Relaxed structures from a DFT study of these cases:
- the reaction Y(C2H5)* + F* + C2H6(g) → Y(C2H5)2* + HF(g) at a top Y atom (originally bonded to 8 F) on YF3(010)
- the reaction Y(C2H5)2* + F* → Y vacancy + YF(C2H5)2(g) at a top Y atom (originally bonded to 8 F) on YF3(010)
- the reaction Y* + 3 F* → Y vacancy + YF3(g) at a top Y atom (originally bonded to 8 F) on YF3(010)
- the reaction Y* + 3 F* + 2 C2H6(g) → Y vacancy + YF(C2H5)2(g) + 2 HF(g) at a top Y atom (originally bonded to 8 F) on YF3(010)
- the etch reaction YF3(s) + 2 C2H6(g) → YF(C2H5)2(g) + 2 HF(g) of bulk YF3 (Pnma)
- a top Y atom (originally bonded to 8 F) carrying 1 C2H5 (the surface has 1 F fewer) on YF3(010)
- a top Y atom (originally bonded to 8 F) carrying 2 C2H5 (the surface has 2 F fewer) on YF3(010)

They can include metastable forms and reference structures, such as a clean host or a free molecule. Learned potentials proposed many of the starting structures, and made any amorphous part.

A slab (4 C, 106 F, 10 H and 36 Y atoms), relaxed in r2SCAN+rVV10 with the first 36 atoms held:
156
Lattice="13.0249 0 0 4.3416 12.7437 0 0 0 30" pbc="T T F"
F 1.567 1.014 6
F 5.909 1.014 6
F 10.25 1.014 6
F 4.946 4.2 6
F 9.287 4.2 6
F 13.629 4.2 6
F 5.909 7.386 6
F 10.25 7.386 6
F 14.592 7.386 6
F 4.946 10.572 6
F 9.287 10.572 6
F 13.629 10.572 6
F 3.89 0.137 7.216
F 8.231 0.137 7.216
F 12.573 0.137 7.216
F 2.623 3.323 7.216
F 6.965 3.323 7.216
F 11.306 3.323 7.216
F 3.889 6.509 7.216
F 8.231 6.509 7.216
F 12.573 6.509 7.216
F 6.965 9.695 7.216
F 11.306 9.695 7.216
F 15.648 9.695 7.216
Y 4.694 2.387 7.258
Y 9.035 2.386 7.258
Y 13.377 2.387 7.258
Y 6.161 5.572 7.258
Y 10.502 5.572 7.258
Y 14.844 5.572 7.258
Y 4.694 8.758 7.258
Y 9.035 8.758 7.258
Y 13.377 8.758 7.258
Y 6.161 11.944 7.258
Y 10.502 11.944 7.258
Y 14.844 11.944 7.258
F 1.619 1.059 8.571
F 5.962 1.058 8.569
F 10.304 1.057 8.571
F 4.894 4.245 8.571
F 9.235 4.245 8.574
F 13.577 4.244 8.573
F 5.961 7.427 8.573
F 10.301 7.427 8.575
F 14.643 7.428 8.573
F 4.895 10.612 8.572
F 9.235 10.615 8.572
F 13.577 10.612 8.573
F 3.82 2.145 9.39
F 8.162 2.145 9.386
F 12.502 2.143 9.392
F 2.695 5.33 9.392
F 7.036 5.327 9.396
F 11.376 5.327 9.392
F 3.821 8.509 9.392
F 8.16 8.514 9.387
F 12.501 8.51 9.391
F 7.032 11.701 9.387
F 11.376 11.697 9.387
F 15.721 11.696 9.386
Y 2.46 0.837 10.682
Y 6.807 0.833 10.675
Y 11.148 0.827 10.682
F 1.792 3.049 10.685
F 10.475 3.046 10.692
F 6.138 3.051 10.684
Y 4.055 4.022 10.684
Y 8.394 4.021 10.688
Y 12.731 4.019 10.687
F 4.721 6.234 10.691
F 9.062 6.232 10.694
F 13.4 6.227 10.689
Y 2.458 7.204 10.69
Y 6.804 7.203 10.688
Y 11.146 7.2 10.692
F 6.137 9.416 10.689
F 10.479 9.417 10.694
F 14.822 9.413 10.683
Y 4.052 10.384 10.684
Y 8.39 10.393 10.68
Y 12.734 10.383 10.688
F 4.716 12.605 10.686
F 9.057 12.609 10.679
F 13.406 12.599 10.678
F 3.819 2.148 11.975
F 8.169 2.141 11.963
F 12.499 2.143 11.983
F 2.693 5.324 11.981
F 7.042 5.33 11.99
F 11.364 5.319 11.981
F 3.824 8.505 11.984
F 8.175 8.51 11.967
F 12.514 8.498 11.975
F 7.022 11.705 11.972
F 11.382 11.709 11.969
F 15.717 11.685 11.97
F 10.315 1.043 12.79
F 1.621 1.066 12.799
F 5.962 1.068 12.784
F 9.219 4.247 12.835
F 13.571 4.24 12.803
F 4.897 4.25 12.802
F 5.98 7.425 12.813
F 10.322 7.427 12.826
F 14.639 7.42 12.811
F 4.892 10.607 12.799
F 9.217 10.648 12.784
F 13.58 10.596 12.798
F 8.236 0.131 14.15
F 12.582 0.123 14.136
Y 4.689 2.386 14.099
Y 9.044 2.376 14.098
Y 13.365 2.382 14.11
F 6.968 3.316 14.136
Y 6.178 5.564 14.132
Y 10.479 5.571 14.133
Y 14.852 5.56 14.11
Y 13.358 8.743 14.131
Y 4.701 8.753 14.115
Y 9.057 8.773 14.093
F 11.296 9.722 14.061
Y 6.158 11.945 14.104
Y 14.851 11.924 14.102
Y 10.506 11.959 14.091
F 3.886 0.149 14.152
F 2.618 3.32 14.153
F 11.283 3.32 14.173
F 3.904 6.501 14.163
F 8.282 6.51 14.161
F 12.556 6.492 14.168
F 6.974 9.705 14.157
F 15.65 9.68 14.168
F 1.554 1.014 15.371
F 5.913 1.028 15.361
F 10.277 0.977 15.358
F 4.933 4.19 15.369
F 13.625 4.193 15.374
F 5.927 7.386 15.379
F 14.606 7.363 15.372
F 4.949 10.57 15.371
F 9.329 10.591 15.369
F 13.621 10.569 15.368
C 9.282 4.1 15.984
C 10.243 7.502 15.968
H 11.597 9.19 16.345
H 9.384 3.071 16.391
H 10.202 4.518 16.441
H 7.916 5.772 16.409
H 10.121 6.512 16.441
H 12.392 7.59 16.374
H 9.35 7.996 16.414
H 7.15 4.168 16.451
C 11.476 8.14 16.626
C 8.065 4.722 16.685
H 11.446 8.133 17.72
H 8.132 4.719 17.778

A slab (4 C, 106 F, 10 H and 36 Y atoms), relaxed in r2SCAN+rVV10 with the first 36 atoms held:
156
Lattice="13.0249 0 0 4.3416 12.7437 0 0 0 30" pbc="T T F"
F 1.567 1.014 6
F 5.909 1.014 6
F 10.25 1.014 6
F 4.946 4.2 6
F 9.287 4.2 6
F 13.629 4.2 6
F 5.909 7.386 6
F 10.25 7.386 6
F 14.592 7.386 6
F 4.946 10.572 6
F 9.287 10.572 6
F 13.629 10.572 6
F 3.89 0.137 7.216
F 8.231 0.137 7.216
F 12.573 0.137 7.216
F 2.623 3.323 7.216
F 6.965 3.323 7.216
F 11.306 3.323 7.216
F 3.889 6.509 7.216
F 8.231 6.509 7.216
F 12.573 6.509 7.216
F 6.965 9.695 7.216
F 11.306 9.695 7.216
F 15.648 9.695 7.216
Y 4.694 2.387 7.258
Y 9.035 2.386 7.258
Y 13.377 2.387 7.258
Y 6.161 5.572 7.258
Y 10.502 5.572 7.258
Y 14.844 5.572 7.258
Y 4.694 8.758 7.258
Y 9.035 8.758 7.258
Y 13.377 8.758 7.258
Y 6.161 11.944 7.258
Y 10.502 11.944 7.258
Y 14.844 11.944 7.258
F 1.618 1.057 8.571
F 5.961 1.059 8.569
F 10.304 1.058 8.571
F 4.894 4.244 8.571
F 9.236 4.244 8.574
F 13.576 4.244 8.572
F 5.962 7.428 8.573
F 10.3 7.428 8.575
F 14.644 7.429 8.572
F 4.894 10.613 8.572
F 9.235 10.613 8.574
F 13.578 10.613 8.571
F 3.819 2.143 9.389
F 8.161 2.145 9.385
F 12.502 2.143 9.393
F 2.693 5.328 9.389
F 7.037 5.328 9.395
F 11.375 5.33 9.391
F 3.822 8.511 9.39
F 8.162 8.512 9.394
F 12.501 8.511 9.388
F 7.033 11.697 9.392
F 11.378 11.699 9.385
F 15.72 11.698 9.389
Y 2.459 0.832 10.683
Y 6.805 0.834 10.677
Y 11.146 0.831 10.684
F 1.79 3.047 10.686
F 6.136 3.049 10.685
F 10.476 3.049 10.691
Y 4.05 4.02 10.683
Y 8.392 4.018 10.69
Y 12.73 4.021 10.687
F 4.719 6.232 10.689
F 9.061 6.231 10.698
F 13.401 6.231 10.687
Y 2.463 7.202 10.684
Y 6.805 7.204 10.69
Y 11.143 7.203 10.691
F 6.138 9.416 10.691
F 10.48 9.417 10.691
F 14.824 9.415 10.684
Y 4.053 10.387 10.684
Y 8.393 10.388 10.692
Y 12.735 10.388 10.681
F 4.718 12.605 10.685
F 9.059 12.604 10.681
F 13.407 12.601 10.678
F 3.817 2.142 11.972
F 8.171 2.136 11.964
F 12.5 2.147 11.985
F 2.685 5.323 11.977
F 7.037 5.327 11.987
F 11.362 5.325 11.978
F 3.829 8.506 11.979
F 8.169 8.506 11.984
F 12.515 8.506 11.969
F 7.029 11.702 11.979
F 11.379 11.704 11.965
F 15.724 11.695 11.974
F 1.619 1.062 12.8
F 5.958 1.059 12.783
F 10.316 1.052 12.798
F 4.883 4.249 12.796
F 9.217 4.24 12.833
F 13.562 4.248 12.806
F 5.975 7.421 12.814
F 10.318 7.435 12.829
F 14.648 7.422 12.799
F 4.895 10.609 12.8
F 9.225 10.624 12.8
F 13.588 10.613 12.787
F 12.582 0.129 14.144
Y 4.681 2.38 14.095
Y 9.039 2.382 14.109
Y 13.368 2.386 14.113
F 2.607 3.319 14.146
F 6.954 3.313 14.105
Y 6.165 5.554 14.122
Y 10.48 5.575 14.125
Y 14.841 5.569 14.113
Y 4.703 8.753 14.113
Y 9.051 8.754 14.13
Y 13.383 8.757 14.097
F 11.331 9.741 14.088
F 15.653 9.681 14.148
Y 6.158 11.944 14.111
Y 14.853 11.933 14.106
Y 10.511 11.953 14.094
F 3.884 0.145 14.156
F 8.239 0.129 14.153
F 11.282 3.328 14.184
F 3.888 6.506 14.161
F 8.27 6.486 14.176
F 12.559 6.519 14.16
F 6.965 9.7 14.17
F 1.557 1.016 15.373
F 5.918 1.033 15.359
F 10.272 0.981 15.368
F 4.921 4.181 15.362
F 13.621 4.2 15.377
F 5.911 7.374 15.38
F 14.583 7.38 15.373
F 4.94 10.571 15.373
F 9.335 10.596 15.374
F 13.636 10.558 15.369
C 10.345 7.518 15.913
C 9.269 4.106 15.984
H 11.056 8.357 15.966
H 7.545 5.427 16.327
H 8.247 8.261 16.315
H 9.608 3.142 16.415
H 10.052 4.753 16.429
H 10.911 6.709 16.401
H 7.175 3.704 16.497
C 7.942 4.46 16.671
C 9.146 7.844 16.822
H 8.756 6.943 17.292
H 9.369 8.571 17.605
H 8.019 4.572 17.758

A slab (4 C, 106 F, 10 H and 36 Y atoms), relaxed in r2SCAN+rVV10 with the first 36 atoms held:
156
Lattice="13.0249 0 0 4.3416 12.7437 0 0 0 30" pbc="T T F"
F 1.567 1.014 6
F 5.909 1.014 6
F 10.25 1.014 6
F 4.946 4.2 6
F 9.287 4.2 6
F 13.629 4.2 6
F 5.909 7.386 6
F 10.25 7.386 6
F 14.592 7.386 6
F 4.946 10.572 6
F 9.287 10.572 6
F 13.629 10.572 6
F 3.89 0.137 7.216
F 8.231 0.137 7.216
F 12.573 0.137 7.216
F 2.623 3.323 7.216
F 6.965 3.323 7.216
F 11.306 3.323 7.216
F 3.889 6.509 7.216
F 8.231 6.509 7.216
F 12.573 6.509 7.216
F 6.965 9.695 7.216
F 11.306 9.695 7.216
F 15.648 9.695 7.216
Y 4.694 2.387 7.258
Y 9.035 2.386 7.258
Y 13.377 2.387 7.258
Y 6.161 5.572 7.258
Y 10.502 5.572 7.258
Y 14.844 5.572 7.258
Y 4.694 8.758 7.258
Y 9.035 8.758 7.258
Y 13.377 8.758 7.258
Y 6.161 11.944 7.258
Y 10.502 11.944 7.258
Y 14.844 11.944 7.258
F 1.618 1.057 8.572
F 5.961 1.058 8.571
F 10.304 1.059 8.571
F 4.894 4.244 8.571
F 9.236 4.243 8.574
F 13.575 4.243 8.572
F 5.962 7.429 8.571
F 10.3 7.427 8.575
F 14.644 7.429 8.572
F 4.895 10.614 8.571
F 9.235 10.614 8.573
F 13.577 10.614 8.571
F 3.818 2.143 9.389
F 8.161 2.144 9.388
F 12.502 2.143 9.395
F 2.691 5.327 9.388
F 7.039 5.328 9.39
F 11.374 5.329 9.393
F 3.821 8.511 9.389
F 8.164 8.514 9.391
F 12.5 8.51 9.389
F 7.034 11.699 9.393
F 11.375 11.699 9.389
F 15.721 11.699 9.387
Y 2.461 0.834 10.685
Y 6.807 0.834 10.683
Y 11.143 0.831 10.686
F 1.79 3.047 10.687
F 6.134 3.048 10.687
F 10.476 3.05 10.691
Y 4.047 4.019 10.681
Y 8.392 4.014 10.692
Y 12.729 4.02 10.687
F 4.716 6.232 10.686
F 9.061 6.231 10.701
F 13.398 6.23 10.688
Y 2.461 7.202 10.684
Y 6.808 7.206 10.682
Y 11.142 7.203 10.693
F 6.139 9.418 10.686
F 10.481 9.418 10.691
F 14.82 9.413 10.681
Y 4.053 10.387 10.681
Y 8.395 10.391 10.691
Y 12.734 10.388 10.681
F 4.718 12.606 10.689
F 9.06 12.605 10.686
F 13.405 12.6 10.675
F 3.822 2.144 11.975
F 8.168 2.136 11.972
F 12.496 2.146 11.988
F 2.681 5.322 11.975
F 7.025 5.325 11.971
F 11.364 5.325 11.983
F 3.82 8.508 11.978
F 8.171 8.509 11.978
F 12.511 8.508 11.972
F 7.031 11.704 11.98
F 11.385 11.706 11.976
F 15.72 11.688 11.968
F 10.306 1.046 12.793
F 1.627 1.072 12.802
F 5.962 1.057 12.795
F 9.213 4.24 12.83
F 13.564 4.243 12.809
F 4.87 4.254 12.797
F 5.965 7.431 12.796
F 10.323 7.434 12.834
F 14.64 7.416 12.8
F 4.898 10.606 12.795
F 9.232 10.625 12.801
F 13.583 10.611 12.79
F 12.6 0.114 14.118
Y 4.693 2.388 14.103
Y 9.037 2.382 14.136
Y 13.361 2.381 14.115
F 6.945 3.329 14.099
Y 6.156 5.566 14.092
Y 10.469 5.569 14.121
Y 14.839 5.565 14.114
F 8.244 6.516 14.123
Y 4.703 8.756 14.11
Y 9.045 8.752 14.127
Y 13.384 8.755 14.099
F 11.328 9.723 14.117
F 15.654 9.675 14.144
Y 6.158 11.947 14.107
Y 10.512 11.95 14.103
Y 14.861 11.929 14.098
F 8.246 0.123 14.189
F 3.883 0.15 14.16
F 2.622 3.328 14.164
F 11.281 3.337 14.191
F 3.886 6.505 14.152
F 12.543 6.518 14.177
F 6.963 9.699 14.164
F 10.348 0.981 15.343
F 1.548 1.016 15.378
F 5.91 1.027 15.37
F 4.966 4.196 15.378
F 13.621 4.193 15.38
F 5.908 7.367 15.371
F 14.582 7.375 15.374
F 4.94 10.571 15.371
F 9.326 10.594 15.376
F 13.648 10.553 15.371
C 9.096 4.187 15.928
C 10.273 7.472 15.929
H 8.32 4.963 15.986
H 10.972 8.316 16.032
H 7.856 2.354 16.266
H 8.215 8.316 16.318
H 10.831 6.656 16.418
H 9.946 4.61 16.494
C 8.607 2.993 16.773
C 9.04 7.752 16.805
H 9.428 2.342 17.074
H 8.559 6.822 17.11
H 8.08 3.299 17.68
H 9.258 8.337 17.701

A slab (4 C, 106 F, 10 H and 36 Y atoms), relaxed in r2SCAN+rVV10 with the first 36 atoms held:
156
Lattice="13.0249 0 0 4.3416 12.7437 0 0 0 30" pbc="T T F"
F 1.567 1.014 6
F 5.909 1.014 6
F 10.25 1.014 6
F 4.946 4.2 6
F 9.287 4.2 6
F 13.629 4.2 6
F 5.909 7.386 6
F 10.25 7.386 6
F 14.592 7.386 6
F 4.946 10.572 6
F 9.287 10.572 6
F 13.629 10.572 6
F 3.89 0.137 7.216
F 8.231 0.137 7.216
F 12.573 0.137 7.216
F 2.623 3.323 7.216
F 6.965 3.323 7.216
F 11.306 3.323 7.216
F 3.889 6.509 7.216
F 8.231 6.509 7.216
F 12.573 6.509 7.216
F 6.965 9.695 7.216
F 11.306 9.695 7.216
F 15.648 9.695 7.216
Y 4.694 2.387 7.258
Y 9.035 2.386 7.258
Y 13.377 2.387 7.258
Y 6.161 5.572 7.258
Y 10.502 5.572 7.258
Y 14.844 5.572 7.258
Y 4.694 8.758 7.258
Y 9.035 8.758 7.258
Y 13.377 8.758 7.258
Y 6.161 11.944 7.258
Y 10.502 11.944 7.258
Y 14.844 11.944 7.258
F 1.617 1.057 8.572
F 5.963 1.058 8.571
F 10.302 1.058 8.572
F 4.894 4.244 8.571
F 9.238 4.242 8.576
F 13.574 4.243 8.573
F 5.961 7.428 8.57
F 10.301 7.426 8.576
F 14.643 7.429 8.571
F 4.895 10.615 8.571
F 9.235 10.616 8.571
F 13.576 10.614 8.571
F 3.818 2.142 9.388
F 8.162 2.146 9.392
F 12.5 2.142 9.396
F 2.692 5.328 9.387
F 7.04 5.326 9.39
F 11.375 5.329 9.394
F 3.821 8.512 9.387
F 8.162 8.514 9.385
F 12.501 8.509 9.392
F 7.034 11.702 9.391
F 11.373 11.698 9.392
F 15.72 11.699 9.387
Y 2.46 0.835 10.686
Y 6.809 0.835 10.685
Y 11.141 0.829 10.688
F 1.79 3.046 10.684
F 6.134 3.046 10.689
F 10.475 3.049 10.695
Y 4.049 4.018 10.679
Y 8.398 4.017 10.698
Y 12.726 4.018 10.689
F 4.717 6.232 10.682
F 9.06 6.233 10.699
F 13.397 6.23 10.692
Y 2.461 7.204 10.682
Y 6.806 7.204 10.678
Y 11.144 7.199 10.696
F 6.141 9.419 10.682
F 10.479 9.416 10.688
F 14.818 9.414 10.681
Y 4.054 10.388 10.681
Y 8.394 10.393 10.682
Y 12.733 10.387 10.682
F 4.718 12.605 10.691
F 9.063 12.606 10.684
F 13.402 12.6 10.677
F 3.824 2.144 11.974
F 8.17 2.142 11.977
F 12.491 2.143 11.99
F 2.682 5.323 11.97
F 7.026 5.324 11.971
F 11.356 5.32 11.985
F 3.825 8.51 11.973
F 8.174 8.51 11.964
F 12.501 8.512 11.979
F 7.035 11.703 11.979
F 11.388 11.704 11.984
F 15.713 11.683 11.967
F 10.303 1.041 12.794
F 1.625 1.073 12.801
F 5.966 1.055 12.799
F 13.57 4.231 12.803
F 4.871 4.255 12.795
F 9.216 4.252 12.849
F 5.967 7.431 12.79
F 10.32 7.43 12.839
F 14.652 7.428 12.794
F 4.897 10.609 12.794
F 9.246 10.622 12.789
F 13.571 10.604 12.801
F 12.602 0.11 14.115
F 3.882 0.157 14.149
Y 4.694 2.391 14.103
Y 9.041 2.384 14.141
Y 13.36 2.38 14.116
F 6.945 3.328 14.102
Y 6.158 5.567 14.093
Y 14.844 5.563 14.099
F 3.896 6.504 14.147
F 8.237 6.529 14.117
F 12.565 6.508 14.109
Y 13.377 8.744 14.108
Y 4.705 8.755 14.107
Y 9.039 8.76 14.098
F 6.963 9.692 14.145
F 15.658 9.677 14.148
Y 6.16 11.948 14.107
Y 14.861 11.923 14.099
Y 10.508 11.951 14.11
F 8.242 0.122 14.2
F 2.622 3.326 14.165
F 11.284 3.339 14.201
Y 10.476 5.579 14.151
F 11.3 9.679 14.182
F 10.356 0.976 15.34
F 1.549 1.016 15.377
F 5.902 1.022 15.374
F 4.964 4.197 15.377
F 13.618 4.204 15.373
F 5.922 7.375 15.366
F 14.594 7.362 15.365
F 13.646 10.547 15.374
F 4.95 10.568 15.37
F 9.271 10.611 15.356
C 9.099 4.166 15.947
H 8.321 4.938 16.028
C 10.163 7.411 15.991
H 7.863 2.323 16.264
H 9.815 8.412 16.314
H 9.952 4.579 16.517
H 11.988 6.268 16.537
H 9.411 6.759 16.46
H 12.219 7.999 16.504
C 11.485 7.22 16.749
C 8.617 2.956 16.776
H 9.439 2.301 17.064
H 8.094 3.25 17.689
H 11.368 7.266 17.836

A molecule (4 C, 1 F, 10 H and 1 Y atoms), relaxed in r2SCAN+rVV10:
16
pbc="F F F"
Y 0.355 1.009 -0.134
F 1.328 2.638 -0.761
C -1.872 0.741 -0.769
C -1.376 -0.258 -1.806
H -2.445 1.543 -1.23
H -2.49 0.257 -0.008
H -0.3 -0.6 -1.662
H -1.377 0.145 -2.82
H -1.898 -1.218 -1.826
C 0.922 0.113 1.941
C 1.716 -0.942 1.182
H 1.547 0.643 2.658
H 0.074 -0.329 2.471
H 1.481 -1.006 0.071
H 1.546 -1.977 1.489
H 2.791 -0.759 1.203

A molecule (4 C, 1 F, 10 H and 1 Y atoms), relaxed in r2SCAN+rVV10:
16
pbc="F F F"
Y 0.46 -0.446 -0.699
F 1.595 -1.417 -2.039
C 0.818 1.794 -0.144
C -0.18 2.019 -1.29
H 1.749 2.326 -0.347
H 0.402 2.178 0.792
H 0.247 1.758 -2.273
H -0.568 3.035 -1.409
H -1.109 1.413 -1.175
C -1.156 -1.555 0.569
C 0.05 -1.867 1.467
H -1.65 -2.478 0.263
H -1.88 -0.942 1.115
H 0.697 -0.975 1.655
H 0.702 -2.639 1.032
H -0.176 -2.205 2.483
